Relaxed surfaces of HfC5W4 (R-3m)

Miller indices refer to the conventional cell with roughly a = 3.0 Å, c = 41.6 Å. A slab's termination, or an adsorbate's site, needn't be the most stable one. Unless it was free, the lattice is the bulk crystal's, which may come from another functional.

A (01-12) slab (20 C, 4 Hf and 16 W atoms), relaxed in r2SCAN:
40
Lattice="2.998 0 0 0 13.8198 0 0 0 25.4856" pbc="T T F"
W 0 2.325 7.667
C 1.499 0.915 7.999
W 0 5.08 8.18
C 1.499 3.562 8.648
Hf 0 13.214 8.717
C 1.499 6.319 8.917
C 1.499 11.705 9.417
C 1.499 8.973 9.538
W 0 7.557 9.956
W 1.499 1.909 10.06
W 0 10.319 10.239
W 1.499 4.694 10.506
C 0 0.507 10.659
C 0 3.182 11.144
Hf 1.499 12.841 11.404
C 0 5.935 11.487
C 0 8.691 11.848
C 0 11.371 12.128
W 1.499 7.205 12.482
W 0 1.55 12.634
W 1.499 9.993 12.852
W 0 4.339 13.004
C 1.499 0.172 13.358
C 1.499 2.852 13.637
C 1.499 5.609 13.999
Hf 0 12.522 14.082
C 1.499 8.362 14.341
C 1.499 11.037 14.826
W 0 6.85 14.979
W 1.499 1.225 15.247
W 0 9.635 15.426
W 1.499 3.987 15.53
C 0 2.57 15.947
C 0 13.658 16.069
C 0 5.224 16.569
C 0 7.981 16.838
Hf 1.499 12.149 16.768
W 1.499 6.464 17.305
C 0 10.629 17.486
W 1.499 9.219 17.819

A (01-18) slab (25 C, 5 Hf and 20 W atoms), relaxed in r2SCAN:
50
Lattice="2.998 0 0 0 15.3599 0 0 0 26.4379" pbc="T T F"
C 0 5.089 7.863
W 1.499 3.714 7.966
C 0 11.282 8.204
Hf 1.499 9.593 8.385
W 1.499 12.746 8.351
C 1.499 1.772 8.65
C 0 7.883 8.563
W 1.499 6.328 8.917
C 0 13.654 9.631
W 1.499 15.329 9.611
C 1.499 4.205 9.974
W 0 2.554 10.119
W 0 11.565 10.455
C 1.499 10.021 10.573
Hf 0 8.368 10.806
C 0 0.651 11.007
C 1.499 6.701 11.008
W 0 5.142 11.293
W 0 14.028 11.811
C 1.499 12.403 11.9
C 0 3.12 12.268
W 1.499 1.479 12.407
W 1.499 10.351 12.784
C 0 8.817 13.009
Hf 1.499 7.168 13.219
C 1.499 14.848 13.219
C 0 5.518 13.429
W 1.499 3.985 13.654
W 1.499 12.857 14.031
C 0 11.215 14.17
C 1.499 1.933 14.538
W 0 0.307 14.627
W 0 9.194 15.145
C 1.499 7.634 15.43
C 0 13.685 15.431
Hf 0 5.968 15.632
C 1.499 4.315 15.865
W 0 2.77 15.983
W 0 11.781 16.319
C 1.499 10.13 16.464
C 0 0.681 16.807
W 1.499 14.366 16.827
W 1.499 8.007 17.521
C 1.499 12.563 17.788
C 0 6.452 17.875
W 1.499 1.589 18.087
Hf 1.499 4.743 18.053
C 0 3.054 18.234
W 1.499 10.622 18.472
C 0 9.246 18.575

A (01-15) slab (50 C, 10 Hf and 40 W atoms), relaxed in r2SCAN:
100
Lattice="5.996 0 0 1.499 14.3776 0 0 0 27.3798" pbc="T T F"
C 4.495 5.152 7.773
W 1.499 0.806 8.031
W 4.496 0.773 7.998
C 1.492 13.718 8.107
C 4.504 13.718 8.109
Hf 3 12.081 8.542
Hf 5.993 12.078 8.543
C 1.498 7.62 8.64
C 4.497 7.724 8.716
W 4.497 3.588 8.902
W 3.016 6.229 8.91
W 5.978 6.229 8.91
W 1.498 3.441 9.009
C 1.5 10.454 8.97
C 4.496 10.46 8.966
C 3.004 1.895 9.141
C 5.99 1.894 9.141
W 2.982 8.944 9.559
W 6.012 8.944 9.559
C 3.001 4.456 10.124
C 5.994 4.456 10.124
W 4.507 14.363 10.296
W 7.485 14.362 10.298
C 2.999 12.866 10.643
C 5.995 12.863 10.645
C 3.009 7.077 10.914
C 5.985 7.075 10.914
Hf 1.499 11.269 11.122
Hf 4.496 11.26 11.115
W 2.996 2.628 11.27
W 5.997 2.628 11.271
W 1.5 5.502 11.323
W 4.496 5.484 11.333
C 1.499 1.033 11.603
C 4.496 1.044 11.602
C 2.994 9.673 11.581
C 6 9.673 11.582
W 1.498 8.189 12.096
W 4.497 8.183 12.096
C 1.498 3.674 12.502
C 4.497 3.67 12.503
W 2.999 13.536 12.777
W 5.995 13.536 12.781
C 1.499 12.062 13.23
C 4.497 12.061 13.229
C 1.499 6.325 13.349
C 4.498 6.325 13.354
W 1.501 1.827 13.655
W 4.495 1.828 13.658
W 2.996 4.737 13.725
W 5.998 4.736 13.722
Hf 2.998 10.47 13.69
Hf 5.996 10.47 13.69
C 2.998 0.238 14.03
C 5.995 0.239 14.026
C 1.499 8.88 14.151
C 4.497 8.879 14.15
W 2.997 7.405 14.603
W 5.997 7.405 14.599
C 2.999 2.89 14.877
C 5.996 2.893 14.877
W 1.499 12.758 15.284
W 4.498 12.752 15.284
C 2.998 5.53 15.776
C 5.997 5.519 15.778
C 3.002 11.268 15.799
C 5.992 11.268 15.798
W 5.997 1.079 16.047
W 2.997 1.061 16.057
W 1.501 3.935 16.11
W 4.496 3.936 16.108
Hf 1.5 9.681 16.264
Hf 4.497 9.672 16.258
C 2.987 13.864 16.466
C 6.007 13.866 16.466
C 2.997 8.075 16.737
C 5.997 8.078 16.734
W 1.489 6.578 17.083
W 4.507 6.579 17.082
C 1.496 2.107 17.256
C 4.499 2.107 17.256
W 3.014 11.997 17.821
W 5.98 11.997 17.821
C 1.493 4.668 18.239
C 4.503 4.669 18.239
W 2.999 3.123 18.371
C 1.5 10.481 18.414
C 4.496 10.487 18.41
W 1.481 0.334 18.47
W 4.515 0.334 18.47
W 5.996 2.975 18.478
C 1.499 13.217 18.664
C 4.498 13.32 18.74
Hf 2.996 8.859 18.837
Hf 5.999 8.863 18.837
W 2.998 5.757 19.349
C 1.492 7.223 19.271
C 4.504 7.223 19.273
W 5.997 5.79 19.382
C 5.998 1.412 19.607

A (0 1 -1 11) slab (50 C, 10 Hf and 40 W atoms), relaxed in r2SCAN:
100
Lattice="5.996 0 0 1.499 16.6919 0 0 0 25.6633" pbc="T T F"
C 4.496 0.057 7.82
C 1.482 13.187 8.191
C 4.517 13.186 8.19
C 2.995 6.066 8.309
C 6 6.071 8.306
Hf 1.5 7.916 8.386
Hf 4.497 7.914 8.388
C 2.998 9.628 8.407
C 5.996 9.625 8.41
W 2.996 14.501 8.401
W 5.997 14.86 8.471
W 1.498 4.641 8.612
W 4.499 4.641 8.625
W 1.484 11.104 8.704
W 4.513 11.107 8.702
W 3.015 0.778 9.098
W 5.978 0.777 9.096
C 1.499 2.406 9.107
C 4.497 2.485 9.202
C 1.517 15.435 9.771
C 4.479 15.435 9.771
C 3 11.664 10.223
C 5.994 11.673 10.221
W 1.495 13.314 10.378
W 4.499 13.315 10.377
W 2.987 3.098 10.645
W 6.006 3.098 10.645
C 1.498 4.71 10.61
C 4.498 4.712 10.619
Hf 2.998 6.39 10.631
Hf 5.996 6.394 10.633
C 1.501 8.028 10.59
C 4.495 8.027 10.593
W 2.998 9.553 10.691
W 5.996 9.556 10.69
W 2.998 16.065 11.2
W 5.997 16.051 11.212
C 3.009 1.003 11.296
C 5.986 1.003 11.297
C 2.997 13.941 11.827
C 5.997 13.955 11.825
C 1.498 10.186 12.243
C 4.499 10.185 12.254
W 3.001 11.798 12.388
W 5.993 11.797 12.391
W 1.499 1.642 12.837
W 4.497 1.636 12.831
C 2.995 3.178 12.815
C 6 3.178 12.814
Hf 4.497 4.839 12.831
Hf 1.499 4.852 12.833
C 3.001 6.514 12.848
C 5.992 6.513 12.849
W 4.497 8.049 12.827
W 1.499 8.056 12.832
W 1.502 14.586 13.272
W 4.494 14.586 13.276
C 2.996 16.198 13.41
C 5.997 16.197 13.42
C 1.498 12.428 13.838
C 4.498 12.443 13.836
C 2.987 8.688 14.368
C 6.006 8.688 14.366
W 1.498 10.332 14.451
W 4.497 10.318 14.463
W 2.998 0.139 14.972
W 5.996 0.136 14.974
Hf 2.998 3.302 15.032
Hf 5.996 3.298 15.031
C 1.498 4.979 15.044
W 3.009 6.593 15.019
W 5.985 6.594 15.019
C 1.501 1.664 15.07
C 4.495 1.664 15.074
C 4.498 4.981 15.054
W 2.996 13.068 15.287
W 6 13.069 15.286
C 1.501 14.71 15.442
C 4.495 14.719 15.441
C 3.016 10.948 15.892
C 5.978 10.948 15.893
C 1.499 7.206 16.462
C 4.497 7.285 16.557
W 2.981 8.913 16.566
W 6.014 8.915 16.567
W 1.497 5.05 17.038
W 2.982 15.277 16.961
W 6.011 15.279 16.959
W 4.498 5.05 17.052
W 1.498 11.523 17.192
C 2.998 0.063 17.256
C 5.996 0.066 17.254
Hf 1.499 1.777 17.275
Hf 4.496 1.775 17.277
W 4.499 11.882 17.262
C 3.001 3.625 17.354
C 5.992 3.62 17.357
C 2.978 13.197 17.473
C 6.013 13.196 17.472
C 1.5 9.635 17.843

A (0 1 -1 14) slab (30 C, 6 Hf and 24 W atoms), relaxed in r2SCAN:
60
Lattice="2.998 0 0 0 18.2974 0 0 0 25.7108" pbc="T T F"
C 1.499 9.736 7.47
W 0 8.306 7.629
W 1.499 4.251 7.837
Hf 0 11.574 7.791
C 0 5.818 7.996
C 1.499 13.287 8.007
C 1.499 2.193 8.084
C 0 16.908 8.271
W 0 14.733 8.477
W 1.499 0.153 8.673
W 1.499 6.465 9.475
C 0 8.083 9.612
W 0 2.627 9.655
Hf 1.499 9.772 9.825
C 1.499 4.267 9.916
C 0 11.417 9.989
C 0 0.547 10.136
C 1.499 15.1 10.051
W 1.499 12.933 10.256
W 0 16.695 10.41
W 0 4.778 11.49
W 1.499 0.99 11.647
C 1.499 6.319 11.631
Hf 0 7.973 11.824
C 0 2.602 11.912
C 0 13.356 11.87
C 1.499 9.632 12.044
C 1.499 17.131 11.96
W 0 11.168 12.223
W 1.499 14.956 12.228
W 1.499 3.076 13.488
W 0 17.585 13.483
C 0 4.613 13.667
C 1.499 0.889 13.84
C 1.499 11.642 13.799
C 0 15.411 13.751
Hf 1.499 6.271 13.887
C 0 7.925 14.08
W 0 13.255 14.064
W 1.499 9.466 14.221
W 1.499 15.847 15.3
W 0 1.311 15.455
C 1.499 13.698 15.574
C 1.499 2.827 15.722
C 0 17.442 15.659
C 0 9.977 15.795
Hf 0 4.472 15.886
C 1.499 6.161 16.098
W 1.499 11.617 16.056
W 0 7.779 16.236
W 0 14.092 17.037
W 1.499 17.809 17.234
C 1.499 15.634 17.44
C 0 12.051 17.627
C 0 0.957 17.704
C 1.499 8.426 17.714
Hf 1.499 2.67 17.919
W 0 9.993 17.874
W 1.499 5.939 18.082
C 0 4.509 18.24
